Relaxed structures from a DFT study of these cases:
- WOCl4 adsorbed on bare TiN(100)
- the reaction WOCl4 → WOCl3* + Cl* on bare TiN(100)

They can include metastable forms and reference structures, such as a clean host or a free molecule. Learned potentials proposed many of the starting structures, and made any amorphous part.

A slab (Cl4N52OTi52W), relaxed in r2SCAN+rVV10 with the first 52 atoms held:
110
Lattice="10.77 0 0 0 10.77 0 0 0 25" pbc="T T F"
N 0 0 6
Ti 2.071 0.414 6
N 4.142 0.828 6
Ti 6.214 1.243 6
N 8.285 1.657 6
Ti 10.356 2.071 6
N 1.657 2.485 6
Ti 3.728 2.9 6
N 5.799 3.314 6
Ti 7.87 3.728 6
N 9.942 4.142 6
Ti 1.243 4.557 6
N 3.314 4.971 6
Ti 5.385 5.385 6
N 7.456 5.799 6
Ti 9.527 6.214 6
N 0.828 6.628 6
Ti 2.9 7.042 6
N 4.971 7.456 6
Ti 7.042 7.87 6
N 9.113 8.285 6
Ti 0.414 8.699 6
N 2.485 9.113 6
Ti 4.557 9.527 6
N 6.628 9.942 6
Ti 8.699 10.356 6
Ti 0 0 8.112
N 2.071 0.414 8.112
Ti 4.142 0.828 8.112
N 6.214 1.243 8.112
Ti 8.285 1.657 8.112
N 10.356 2.071 8.112
Ti 1.657 2.485 8.112
N 3.728 2.9 8.112
Ti 5.799 3.314 8.112
N 7.87 3.728 8.112
Ti 9.942 4.142 8.112
N 1.243 4.557 8.112
Ti 3.314 4.971 8.112
N 5.385 5.385 8.112
Ti 7.456 5.799 8.112
N 9.527 6.214 8.112
Ti 0.828 6.628 8.112
N 2.9 7.042 8.112
Ti 4.971 7.456 8.112
N 7.042 7.87 8.112
Ti 9.113 8.285 8.112
N 0.414 8.699 8.112
Ti 2.485 9.113 8.112
N 4.557 9.527 8.112
Ti 6.628 9.942 8.112
N 8.699 10.356 8.112
Ti 2.077 0.414 10.221
N 4.144 0.825 10.236
Ti 6.213 1.23 10.211
N 8.285 1.654 10.239
Ti 10.361 2.064 10.223
N 1.657 2.485 10.235
Ti 3.723 2.906 10.223
N 5.797 3.319 10.237
Ti 7.869 3.744 10.21
N 9.939 4.146 10.236
Ti 1.236 4.556 10.223
N 3.318 4.974 10.241
Ti 5.404 5.419 10.226
Ti 9.493 6.229 10.217
N 0.827 6.627 10.244
Ti 2.924 7.046 10.224
Ti 0.39 8.693 10.224
N 2.487 9.113 10.244
Ti 4.589 9.509 10.23
Ti 8.682 10.323 10.217
N 10.767 10.765 10.241
N 7.453 5.807 10.276
N 4.975 7.459 10.268
N 9.113 8.283 10.257
N 6.63 9.935 10.271
Ti 7.041 7.866 10.397
Ti 0.005 0.005 12.234
Ti 4.126 0.838 12.228
Ti 8.298 1.662 12.222
Ti 1.655 2.484 12.234
Ti 5.792 3.308 12.221
Ti 9.953 4.133 12.225
Ti 3.306 4.956 12.234
Ti 0.835 6.625 12.232
Ti 2.479 9.122 12.233
N 6.207 1.267 12.326
N 7.875 3.696 12.311
N 5.372 5.363 12.336
N 9.552 6.193 12.322
N 2.871 7.035 12.339
N 4.534 9.543 12.339
N 8.714 10.38 12.325
N 2.07 0.417 12.38
N 10.356 2.071 12.384
N 3.725 2.899 12.382
N 1.242 4.554 12.381
Ti 7.461 5.766 12.434
Ti 4.915 7.44 12.4
N 7.046 7.879 12.438
Ti 9.149 8.285 12.409
N 0.439 8.705 12.355
Ti 6.613 10.007 12.392
O 9.039 8.243 14.42
W 7.294 7.844 14.557
Cl 7.591 5.48 14.834
Cl 4.793 7.386 14.846
Cl 6.637 10.167 14.817
Cl 7.377 7.875 16.907

A slab (Cl4N52OTi52W), relaxed in r2SCAN+rVV10 with the first 52 atoms held:
110
Lattice="10.77 0 0 0 10.77 0 0 0 25" pbc="T T F"
N 0 0 6
Ti 2.071 0.414 6
N 4.142 0.828 6
Ti 6.214 1.243 6
N 8.285 1.657 6
Ti 10.356 2.071 6
N 1.657 2.485 6
Ti 3.728 2.9 6
N 5.799 3.314 6
Ti 7.87 3.728 6
N 9.942 4.142 6
Ti 1.243 4.557 6
N 3.314 4.971 6
Ti 5.385 5.385 6
N 7.456 5.799 6
Ti 9.527 6.214 6
N 0.828 6.628 6
Ti 2.9 7.042 6
N 4.971 7.456 6
Ti 7.042 7.87 6
N 9.113 8.285 6
Ti 0.414 8.699 6
N 2.485 9.113 6
Ti 4.557 9.527 6
N 6.628 9.942 6
Ti 8.699 10.356 6
Ti 0 0 8.112
N 2.071 0.414 8.112
Ti 4.142 0.828 8.112
N 6.214 1.243 8.112
Ti 8.285 1.657 8.112
N 10.356 2.071 8.112
Ti 1.657 2.485 8.112
N 3.728 2.9 8.112
Ti 5.799 3.314 8.112
N 7.87 3.728 8.112
Ti 9.942 4.142 8.112
N 1.243 4.557 8.112
Ti 3.314 4.971 8.112
N 5.385 5.385 8.112
Ti 7.456 5.799 8.112
N 9.527 6.214 8.112
Ti 0.828 6.628 8.112
N 2.9 7.042 8.112
Ti 4.971 7.456 8.112
N 7.042 7.87 8.112
Ti 9.113 8.285 8.112
N 0.414 8.699 8.112
Ti 2.485 9.113 8.112
N 4.557 9.527 8.112
Ti 6.628 9.942 8.112
N 8.699 10.356 8.112
Ti 2.048 0.41 10.226
N 4.144 0.828 10.243
Ti 6.243 1.226 10.223
Ti 10.34 2.041 10.224
N 1.654 2.482 10.24
Ti 3.734 2.901 10.223
N 5.802 3.31 10.241
Ti 7.874 3.705 10.226
N 9.941 4.14 10.242
Ti 1.245 4.55 10.222
N 3.315 4.97 10.236
Ti 5.384 5.391 10.222
N 7.457 5.801 10.243
Ti 9.523 6.237 10.225
N 0.825 6.631 10.24
Ti 2.894 7.04 10.223
N 4.974 7.459 10.24
Ti 7.058 7.9 10.222
Ti 0.385 8.714 10.222
N 2.484 9.113 10.243
Ti 4.58 9.532 10.225
N 8.288 1.65 10.26
N 9.11 8.294 10.259
N 6.637 9.944 10.259
N 10.762 10.766 10.259
Ti 8.699 10.357 10.386
Ti 4.135 0.834 12.232
Ti 1.661 2.494 12.234
Ti 5.789 3.318 12.234
Ti 9.949 4.152 12.233
Ti 3.313 4.972 12.235
Ti 7.45 5.791 12.232
Ti 0.838 6.625 12.234
Ti 4.967 7.447 12.234
Ti 2.494 9.106 12.232
N 2.096 0.419 12.336
N 6.193 1.258 12.322
N 10.37 2.092 12.322
N 7.866 3.753 12.336
N 9.532 6.188 12.336
N 7.028 7.85 12.322
N 0.435 8.684 12.322
N 4.532 9.522 12.336
Ti 0.038 0.001 12.357
Ti 8.282 1.697 12.358
N 3.729 2.901 12.381
N 1.245 4.556 12.38
N 5.383 5.386 12.381
N 2.899 7.04 12.381
Ti 9.116 8.245 12.357
Ti 6.591 9.938 12.356
N 8.699 10.356 12.578
Cl 0.298 0.059 14.836
Cl 8.227 1.956 14.836
Cl 9.172 7.986 14.835
Cl 6.329 9.884 14.835
W 8.699 10.356 15.018
O 8.7 10.355 16.699

A slab (Cl4N52OTi52W), relaxed in r2SCAN+rVV10 with the first 52 atoms held:
110
Lattice="10.77 0 0 0 10.77 0 0 0 25" pbc="T T F"
N 0 0 6
Ti 2.071 0.414 6
N 4.142 0.828 6
Ti 6.214 1.243 6
N 8.285 1.657 6
Ti 10.356 2.071 6
N 1.657 2.485 6
Ti 3.728 2.9 6
N 5.799 3.314 6
Ti 7.87 3.728 6
N 9.942 4.142 6
Ti 1.243 4.557 6
N 3.314 4.971 6
Ti 5.385 5.385 6
N 7.456 5.799 6
Ti 9.527 6.214 6
N 0.828 6.628 6
Ti 2.9 7.042 6
N 4.971 7.456 6
Ti 7.042 7.87 6
N 9.113 8.285 6
Ti 0.414 8.699 6
N 2.485 9.113 6
Ti 4.557 9.527 6
N 6.628 9.942 6
Ti 8.699 10.356 6
Ti 0 0 8.112
N 2.071 0.414 8.112
Ti 4.142 0.828 8.112
N 6.214 1.243 8.112
Ti 8.285 1.657 8.112
N 10.356 2.071 8.112
Ti 1.657 2.485 8.112
N 3.728 2.9 8.112
Ti 5.799 3.314 8.112
N 7.87 3.728 8.112
Ti 9.942 4.142 8.112
N 1.243 4.557 8.112
Ti 3.314 4.971 8.112
N 5.385 5.385 8.112
Ti 7.456 5.799 8.112
N 9.527 6.214 8.112
Ti 0.828 6.628 8.112
N 2.9 7.042 8.112
Ti 4.971 7.456 8.112
N 7.042 7.87 8.112
Ti 9.113 8.285 8.112
N 0.414 8.699 8.112
Ti 2.485 9.113 8.112
N 4.557 9.527 8.112
Ti 6.628 9.942 8.112
N 8.699 10.356 8.112
Ti 2.078 0.419 10.224
N 4.146 0.825 10.24
Ti 6.218 1.219 10.224
N 8.285 1.656 10.244
Ti 10.356 2.065 10.221
N 1.657 2.485 10.235
Ti 3.727 2.906 10.223
N 5.799 3.316 10.243
Ti 7.865 3.753 10.224
N 9.937 4.145 10.241
Ti 1.235 4.552 10.224
N 3.317 4.973 10.237
Ti 5.401 5.418 10.217
Ti 9.496 6.231 10.216
N 0.825 6.627 10.238
Ti 2.915 7.043 10.21
Ti 0.401 8.699 10.21
N 2.49 9.115 10.238
Ti 4.59 9.509 10.226
Ti 8.68 10.324 10.229
N 10.767 10.769 10.237
N 7.454 5.8 10.256
N 4.978 7.459 10.275
N 9.106 8.282 10.272
N 6.63 9.937 10.268
Ti 7.04 7.872 10.394
Ti 0.009 0.014 12.228
Ti 4.128 0.837 12.234
Ti 8.294 1.664 12.233
Ti 1.655 2.487 12.235
Ti 5.797 3.309 12.231
Ti 9.946 4.137 12.234
Ti 3.305 4.959 12.226
Ti 0.833 6.617 12.221
Ti 2.482 9.122 12.221
N 6.207 1.271 12.338
N 5.366 5.361 12.323
N 9.552 6.199 12.323
N 2.87 7.038 12.314
N 0.44 8.706 12.32
N 4.535 9.541 12.336
N 8.714 10.378 12.338
N 2.07 0.417 12.383
N 10.358 2.073 12.38
N 3.725 2.9 12.381
N 7.876 3.703 12.355
N 1.242 4.557 12.384
Ti 7.459 5.765 12.408
Ti 4.932 7.449 12.422
N 7.047 7.865 12.435
Ti 9.166 8.297 12.403
Ti 6.615 9.997 12.4
O 7.427 5.876 14.419
W 7.054 7.626 14.557
Cl 4.682 7.332 14.829
Cl 9.368 8.277 14.821
Cl 6.575 10.122 14.847
Cl 7.08 7.537 16.907

A slab (Cl4N52OTi52W), relaxed in r2SCAN+rVV10 with the first 52 atoms held:
110
Lattice="10.77 0 0 0 10.77 0 0 0 25" pbc="T T F"
N 0 0 6
Ti 2.071 0.414 6
N 4.142 0.828 6
Ti 6.214 1.243 6
N 8.285 1.657 6
Ti 10.356 2.071 6
N 1.657 2.485 6
Ti 3.728 2.9 6
N 5.799 3.314 6
Ti 7.87 3.728 6
N 9.942 4.142 6
Ti 1.243 4.557 6
N 3.314 4.971 6
Ti 5.385 5.385 6
N 7.456 5.799 6
Ti 9.527 6.214 6
N 0.828 6.628 6
Ti 2.9 7.042 6
N 4.971 7.456 6
Ti 7.042 7.87 6
N 9.113 8.285 6
Ti 0.414 8.699 6
N 2.485 9.113 6
Ti 4.557 9.527 6
N 6.628 9.942 6
Ti 8.699 10.356 6
Ti 0 0 8.112
N 2.071 0.414 8.112
Ti 4.142 0.828 8.112
N 6.214 1.243 8.112
Ti 8.285 1.657 8.112
N 10.356 2.071 8.112
Ti 1.657 2.485 8.112
N 3.728 2.9 8.112
Ti 5.799 3.314 8.112
N 7.87 3.728 8.112
Ti 9.942 4.142 8.112
N 1.243 4.557 8.112
Ti 3.314 4.971 8.112
N 5.385 5.385 8.112
Ti 7.456 5.799 8.112
N 9.527 6.214 8.112
Ti 0.828 6.628 8.112
N 2.9 7.042 8.112
Ti 4.971 7.456 8.112
N 7.042 7.87 8.112
Ti 9.113 8.285 8.112
N 0.414 8.699 8.112
Ti 2.485 9.113 8.112
N 4.557 9.527 8.112
Ti 6.628 9.942 8.112
N 8.699 10.356 8.112
Ti 2.054 0.382 10.217
N 4.139 0.824 10.241
Ti 6.22 1.243 10.221
N 8.286 1.654 10.236
Ti 10.356 2.057 10.211
N 1.658 2.482 10.239
Ti 3.733 2.892 10.224
N 5.799 3.313 10.235
Ti 7.866 3.735 10.223
N 9.94 4.147 10.238
Ti 1.241 4.572 10.21
N 3.312 4.974 10.237
Ti 5.378 5.384 10.223
N 7.46 5.803 10.241
Ti 9.546 6.247 10.226
Ti 2.866 7.058 10.217
N 4.969 7.455 10.244
Ti 7.066 7.875 10.224
Ti 4.532 9.521 10.224
N 6.629 9.942 10.244
Ti 8.731 10.337 10.229
N 0.826 6.635 10.275
N 9.117 8.287 10.268
N 2.485 9.111 10.256
N 0.002 10.763 10.272
Ti 0.412 8.696 10.396
Ti 4.147 0.833 12.234
Ti 8.27 1.666 12.228
Ti 1.669 2.49 12.221
Ti 5.798 3.312 12.235
Ti 9.933 4.137 12.221
Ti 3.326 4.962 12.226
Ti 7.448 5.785 12.234
Ti 4.977 7.454 12.232
Ti 6.621 9.951 12.233
N 2.086 0.438 12.324
N 10.349 2.096 12.323
N 1.247 4.526 12.313
N 9.514 6.192 12.336
N 2.924 7.022 12.323
N 7.013 7.864 12.339
N 8.677 10.371 12.339
Ti 10.757 0.057 12.4
N 6.212 1.245 12.38
N 3.728 2.899 12.384
N 7.867 3.727 12.382
N 5.385 5.382 12.381
Ti 0.835 6.59 12.426
Ti 9.057 8.27 12.4
N 0.419 8.705 12.436
Ti 2.521 9.114 12.41
N 4.582 9.533 12.354
O 2.411 9.08 14.421
W 0.662 8.697 14.557
Cl 0.008 0.245 14.82
Cl 0.957 6.329 14.831
Cl 8.935 8.225 14.846
Cl 0.748 8.724 16.907

A slab (Cl4N52OTi52W), relaxed in r2SCAN+rVV10 with the first 52 atoms held:
110
Lattice="10.77 0 0 0 10.77 0 0 0 25" pbc="T T F"
N 0 0 6
Ti 2.071 0.414 6
N 4.142 0.828 6
Ti 6.214 1.243 6
N 8.285 1.657 6
Ti 10.356 2.071 6
N 1.657 2.485 6
Ti 3.728 2.9 6
N 5.799 3.314 6
Ti 7.87 3.728 6
N 9.942 4.142 6
Ti 1.243 4.557 6
N 3.314 4.971 6
Ti 5.385 5.385 6
N 7.456 5.799 6
Ti 9.527 6.214 6
N 0.828 6.628 6
Ti 2.9 7.042 6
N 4.971 7.456 6
Ti 7.042 7.87 6
N 9.113 8.285 6
Ti 0.414 8.699 6
N 2.485 9.113 6
Ti 4.557 9.527 6
N 6.628 9.942 6
Ti 8.699 10.356 6
Ti 0 0 8.112
N 2.071 0.414 8.112
Ti 4.142 0.828 8.112
N 6.214 1.243 8.112
Ti 8.285 1.657 8.112
N 10.356 2.071 8.112
Ti 1.657 2.485 8.112
N 3.728 2.9 8.112
Ti 5.799 3.314 8.112
N 7.87 3.728 8.112
Ti 9.942 4.142 8.112
N 1.243 4.557 8.112
Ti 3.314 4.971 8.112
N 5.385 5.385 8.112
Ti 7.456 5.799 8.112
N 9.527 6.214 8.112
Ti 0.828 6.628 8.112
N 2.9 7.042 8.112
Ti 4.971 7.456 8.112
N 7.042 7.87 8.112
Ti 9.113 8.285 8.112
N 0.414 8.699 8.112
Ti 2.485 9.113 8.112
N 4.557 9.527 8.112
Ti 6.628 9.942 8.112
N 8.699 10.356 8.112
Ti 2.072 0.408 10.223
N 4.143 0.828 10.235
Ti 6.213 1.25 10.221
N 8.284 1.658 10.245
Ti 10.351 2.094 10.224
N 1.653 2.489 10.24
Ti 3.721 2.895 10.224
N 5.803 3.315 10.237
Ti 7.889 3.761 10.228
Ti 1.209 4.574 10.226
N 3.31 4.969 10.239
Ti 5.4 5.385 10.21
Ti 2.886 7.041 10.21
N 4.975 7.457 10.238
Ti 7.074 7.852 10.216
Ti 0.398 8.666 10.218
N 2.482 9.111 10.237
Ti 4.564 9.532 10.224
N 6.632 9.939 10.241
Ti 8.704 10.33 10.224
N 0 10.768 10.244
N 9.939 4.147 10.268
N 7.463 5.802 10.274
N 0.822 6.625 10.273
N 9.115 8.284 10.257
Ti 9.527 6.212 10.397
Ti 0.002 0.004 12.232
Ti 4.144 0.828 12.235
Ti 8.275 1.648 12.233
Ti 1.67 2.477 12.234
Ti 5.791 3.302 12.227
Ti 3.317 4.959 12.222
Ti 4.965 7.465 12.22
Ti 2.495 9.127 12.226
Ti 6.622 9.947 12.234
N 10.363 2.043 12.338
N 7.855 3.707 12.338
N 1.264 4.542 12.337
N 5.357 5.377 12.316
N 2.927 7.045 12.318
N 7.016 7.885 12.323
N 0.433 8.722 12.324
N 2.074 0.413 12.381
N 6.211 1.241 12.38
N 3.729 2.897 12.383
Ti 9.951 4.086 12.401
Ti 7.413 5.791 12.416
N 9.527 6.22 12.434
Ti 0.878 6.637 12.408
Ti 9.107 8.319 12.411
N 4.557 9.528 12.383
N 8.693 10.381 12.355
O 9.122 8.203 14.418
W 9.467 6.445 14.556
Cl 9.974 3.956 14.848
Cl 7.161 5.803 14.827
Cl 1.079 6.74 14.823
Cl 9.451 6.541 16.905
